Relaxed structures: P21/c LaTaO4(100) on P42/mnm NiF2(100)

1 cell of LaTaO4(100) on 3 of NiF2(100), with [010] along [01-1]; the film is strained by +2.0% and −4.2% in the plane and +1.3% along its normal. The learned potential PET-MAD placed the film on the substrate, for up to three pairs of terminations. DFT then relaxed up to 6 Å on each side of the interface, with the rest of the substrate held and the rest of the film rigid, and the same atoms of each slab alone.

The interface (48 F, 12 La, 24 Ni, 48 O and 12 Ta atoms), relaxed in r2SCAN+rVV10:
144
Lattice="3.0578 4.6184 0 -6.1155 4.6184 0 0 0 53.76" pbc="T T F"
F -0.001 1.661 6.738
F -3.059 6.28 6.738
F -0.001 6.279 6.738
Ni -1.53 2.248 7.715
Ni -4.587 6.866 7.715
Ni -1.53 6.866 7.715
F -3.059 3.317 8.566
F -0.001 3.317 8.566
F -3.059 7.935 8.566
F -4.588 5.562 9.156
F -1.53 5.562 9.156
F 1.528 5.562 9.156
Ni -0.001 0.002 10.036
Ni -3.059 4.62 10.036
Ni -0.001 4.62 10.036
F -4.588 3.695 10.922
F -1.53 3.695 10.922
F 1.528 3.695 10.922
F 0 1.394 11.431
F -3.057 6.013 11.431
F 0 6.013 11.431
Ni -1.529 2.309 12.324
Ni 1.529 2.309 12.324
Ni -1.529 6.928 12.324
F -3.058 3.22 13.235
F 0 3.22 13.235
F -3.058 7.839 13.235
F -4.587 5.529 13.722
F -1.529 5.529 13.722
F 1.529 5.529 13.722
Ni 0 0 14.633
Ni -3.058 4.618 14.633
Ni 0 4.618 14.633
F -4.587 3.707 15.544
F -1.529 3.707 15.544
F 1.529 3.707 15.544
F 0 1.398 16.031
F -3.058 6.017 16.031
F 0 6.017 16.031
Ni -1.529 2.309 16.942
Ni 1.529 2.309 16.942
Ni -1.529 6.928 16.942
F -3.058 3.22 17.853
F 0 3.22 17.853
F -3.058 7.839 17.853
F -4.587 5.529 18.34
F -1.529 5.529 18.34
F 1.529 5.529 18.34
Ni 0 0 19.251
Ni -3.058 4.618 19.251
Ni 0 4.618 19.251
F -1.543 3.64 20.056
F 1.539 3.631 20.102
F -4.575 3.675 20.122
F 0.015 1.322 20.723
F -0.055 5.948 20.771
F -3.012 5.961 20.753
Ni -1.56 2.34 21.502
Ni -4.528 6.894 21.614
Ni -1.55 7.034 21.635
F 0.009 3.315 22.16
F -3.042 3.392 22.429
F -3.073 8.059 22.384
F -1.525 1.186 23.086
F -1.589 5.746 23.186
F -4.519 5.708 23.306
Ni -0.001 4.66 23.46
Ni -0.054 0.165 24.06
Ni -2.976 4.49 24.171
F 1.384 3.678 24.398
F -1.208 3.571 24.507
F -4.705 3.571 24.637
O -0.559 0.572 26.059
O -2.572 4.928 26.102
La 0.172 4.635 26.514
La -2.725 7.254 26.569
O 1.168 2.485 26.75
O -0.38 6.954 26.73
Ta 0.076 1.355 27.778
O -1.089 3.073 27.788
Ta -2.884 3.821 27.773
O -4.783 4.462 27.879
O 1.626 4.848 28.559
O -2.338 5.642 28.6
O 0.749 2.064 29.491
O -3.218 2.876 29.487
O -2.925 7.825 30.225
Ta 1.328 3.852 30.275
O -0.446 4.704 30.279
Ta -1.605 6.332 30.276
O 1.912 5.191 31.544
La -1.678 2.958 31.637
O -2.587 5.312 31.585
La -4.883 5.057 31.668
O 0.753 2.831 31.892
O -0.912 7.292 31.911
O -1.171 4.001 33.72
O -2.571 8.777 33.704
La 1.255 3.871 33.978
O -3.951 6.133 34.025
La -1.656 6.392 33.953
O 0.727 6.26 34.076
O 0.043 2.146 35.343
Ta -1.743 2.953 35.346
Ta -4.909 5.116 35.349
O -3.614 3.616 35.373
O -1.216 4.747 36.183
O -3.302 8.619 36.166
O -2.054 1.942 37.011
O -4.144 5.82 36.989
O 0.719 3.794 37.833
Ta -0.45 5.44 37.829
O -1.745 6.935 37.806
Ta -3.613 7.605 37.834
O -1.403 4.418 39.147
O -3.02 8.915 39.106
La -0.495 2.064 39.199
La -3.699 4.163 39.23
O 0.272 6.399 39.473
O -4.179 6.555 39.454
O 0.013 3.107 41.282
O -1.388 7.883 41.266
La -0.473 5.498 41.515
La -3.677 7.596 41.54
O -2.767 5.239 41.587
O 1.91 5.366 41.638
Ta -0.577 2.092 42.909
O -2.447 2.711 42.948
Ta -3.764 4.227 42.893
O -4.897 5.873 42.905
O -2.119 7.726 43.738
O -0.053 3.825 43.798
O -2.921 4.912 44.504
O -0.861 1.045 44.565
O 1.905 2.921 45.407
O -0.582 6.023 45.366
Ta 0.727 4.557 45.504
Ta -2.444 6.721 45.475
La -2.501 3.325 46.366
La 0.649 1.184 46.537
O -1.773 8.1 46.595
O -0.255 3.443 46.704
O -3.043 5.631 46.946
O 1.466 5.537 47.005

The strained slab of P21/c LaTaO4(100) alone (12 La, 48 O and 12 Ta atoms), relaxed in r2SCAN+rVV10:
72
Lattice="3.0578 4.6184 0 -6.1155 4.6184 0 0 0 34.56" pbc="T T F"
O -2.315 4.948 6.924
O 2.346 5.04 6.855
O 1.018 2.504 7.147
La 0.098 4.768 7.307
O -0.521 7.086 7.29
La -2.866 7.255 7.548
Ta 0.019 1.401 8.353
Ta -2.909 3.86 8.397
O -1.135 3.039 8.462
O -4.765 4.563 8.498
O 1.639 4.895 9.298
O -2.418 5.651 9.373
O 0.827 2.128 10.057
O -3.225 2.85 10.134
O -2.89 7.858 10.898
Ta 1.353 3.852 10.96
O -0.444 4.694 10.953
Ta -1.573 6.335 10.983
O 1.924 5.199 12.238
La -1.666 2.966 12.331
O -2.575 5.32 12.278
La -4.871 5.065 12.361
O 0.765 2.839 12.585
O -0.9 7.3 12.605
O -1.159 4.009 14.414
O -2.559 8.785 14.398
La -1.644 6.4 14.646
La 1.267 3.879 14.671
O -3.939 6.141 14.718
O 0.739 6.268 14.77
O 0.055 2.154 16.037
Ta -1.731 2.961 16.039
Ta -4.897 5.124 16.042
O -3.602 3.624 16.066
O -1.204 4.755 16.877
O -3.291 8.627 16.859
O -2.042 1.95 17.704
O -4.133 5.828 17.682
O 0.731 3.803 18.527
Ta -0.438 5.449 18.522
O -1.733 6.943 18.499
Ta -3.601 7.614 18.527
O -1.392 4.426 19.84
O -3.008 8.924 19.8
La -0.483 2.072 19.893
La -3.688 4.171 19.923
O -4.167 6.564 20.147
O 0.284 6.407 20.167
O 0.024 3.115 21.975
O -1.376 7.891 21.959
La -0.461 5.507 22.208
La -3.665 7.604 22.233
O -2.755 5.247 22.28
O 1.922 5.374 22.331
Ta -0.566 2.1 23.602
O -2.435 2.719 23.641
Ta -3.752 4.236 23.587
O -4.885 5.881 23.599
O -2.107 7.735 24.431
O -0.041 3.834 24.492
O -2.909 4.92 25.197
O -0.849 1.054 25.259
O 1.917 2.929 26.101
O -0.571 6.031 26.059
Ta 0.739 4.565 26.197
Ta -2.432 6.729 26.168
La -2.489 3.333 27.06
La 0.66 1.192 27.23
O -1.761 8.108 27.289
O -0.243 3.452 27.398
O -3.031 5.64 27.64
O 1.478 5.545 27.699
